Relaxed crystal structures

Ni3IrSb8 (P2/m), relaxed in r2SCAN:
{"group": "P2/m", "cell": {"a": 5.267, "b": 3.866, "c": 12.719, "beta": 90.06}, "sites": [["Ni", "1a", 0, 0, 0], ["Ni", "2n", 0.4993, 0.5, 0.2465], ["Ir", "1c", 0, 0, 0.5], ["Sb", "2m", 0.2177, 0, 0.8211], ["Sb", "2m", 0.22, 0, 0.3148], ["Sb", "2n", 0.2821, 0.5, 0.0682], ["Sb", "2n", 0.2931, 0.5, 0.5724]]}

NiIr3Sb12 (R-3), relaxed in r2SCAN:
{"group": "R-3", "cell": {"a": 13.157, "c": 8.058}, "sites": [["Ni", "3b", 0, 0, 0.5], ["Ir", "9d", 0.5, 0, 0.5], ["Sb", "18f", 0.163, 0.9902, 0.3323], ["Sb", "18f", 0.0624, 0.7851, 0.1249]]}

Ni11Ir (P-3m1), relaxed in r2SCAN:
{"group": "P-3m1", "cell": {"a": 4.985, "c": 6.098}, "sites": [["Ir", "1a", 0, 0, 0], ["Ni", "3e", 0.5, 0, 0], ["Ni", "2d", "1/3", "2/3", 0.3319], ["Ni", "6i", 0.8317, 0.1683, 0.3378]]}

Ni11Sb (P-3m1), relaxed in r2SCAN:
{"group": "P-3m1", "cell": {"a": 5.03, "c": 6.164}, "sites": [["Sb", "1a", 0, 0, 0], ["Ni", "3e", 0.5, 0, 0], ["Ni", "2d", "1/3", "2/3", 0.3289], ["Ni", "6i", 0.8293, 0.1707, 0.3433]]}

Ni11Sb (P-3m1), relaxed in PBEsol:
{"group": "P-3m1", "cell": {"a": 5.007, "c": 6.121}, "sites": [["Sb", "1a", 0, 0, 0], ["Ni", "3e", 0.5, 0, 0], ["Ni", "2d", "1/3", "2/3", 0.3298], ["Ni", "6i", 0.8297, 0.1703, 0.342]]}

Ni11Ir (P-3m1), relaxed in r2SCAN:
{"group": "P-3m1", "cell": {"a": 2.518, "c": 24.127}, "sites": [["Ir", "1a", 0, 0, 0], ["Ni", "2d", "1/3", "2/3", 0.0894], ["Ni", "2d", "1/3", "2/3", 0.8283], ["Ni", "2c", 0, 0, 0.2538], ["Ni", "2d", "1/3", "2/3", 0.3358], ["Ni", "2d", "1/3", "2/3", 0.5821], ["Ni", "1b", 0, 0, 0.5]]}

Ni11Ir (P4/mmm), relaxed in r2SCAN:
{"group": "P4/mmm", "cell": {"a": 2.516, "c": 20.749}, "sites": [["Ir", "1a", 0, 0, 0], ["Ni", "2h", 0.5, 0.5, 0.091], ["Ni", "2g", 0, 0, 0.1741], ["Ni", "2h", 0.5, 0.5, 0.2553], ["Ni", "2g", 0, 0, 0.3368], ["Ni", "2h", 0.5, 0.5, 0.4185], ["Ni", "1b", 0, 0, 0.5]]}

Ni11Sb (P4/nmm), relaxed in r2SCAN:
{"group": "P4/nmm", "origin": 1, "cell": {"a": 3.484, "c": 23.952}, "sites": [["Sb", "2c", 0, 0.5, 0.4392], ["Ni", "4f", 0, 0, 0.3622], ["Ni", "2c", 0, 0.5, 0.2895], ["Ni", "2c", 0, 0.5, 0.7103], ["Ni", "4f", 0, 0, 0.2175], ["Ni", "2c", 0, 0.5, 0.1449], ["Ni", "2c", 0, 0.5, 0.8549], ["Ni", "4f", 0, 0, 0.0724], ["Ni", "2c", 0, 0.5, 0]]}

Ni11Ir (P-62m), relaxed in r2SCAN:
{"group": "P-62m", "cell": {"a": 4.303, "c": 8.17}, "sites": [["Ir", "1a", 0, 0, 0], ["Ni", "2c", "1/3", "2/3", 0], ["Ni", "6i", 0.3365, 0, 0.2536], ["Ni", "1b", 0, 0, 0.5], ["Ni", "2d", "1/3", "2/3", 0.5]]}

Ni11Ir (P4/nmm), relaxed in r2SCAN:
{"group": "P4/nmm", "origin": 1, "cell": {"a": 2.526, "c": 41.239}, "sites": [["Ir", "2c", 0, 0.5, 0.0243], ["Ni", "2c", 0, 0.5, 0.9296], ["Ni", "2c", 0, 0.5, 0.1119], ["Ni", "2c", 0, 0.5, 0.8474], ["Ni", "2c", 0, 0.5, 0.1935], ["Ni", "2c", 0, 0.5, 0.7656], ["Ni", "2c", 0, 0.5, 0.2752], ["Ni", "2c", 0, 0.5, 0.6839], ["Ni", "2c", 0, 0.5, 0.357], ["Ni", "2c", 0, 0.5, 0.6022], ["Ni", "2c", 0, 0.5, 0.4387], ["Ni", "2c", 0, 0.5, 0.5204]]}
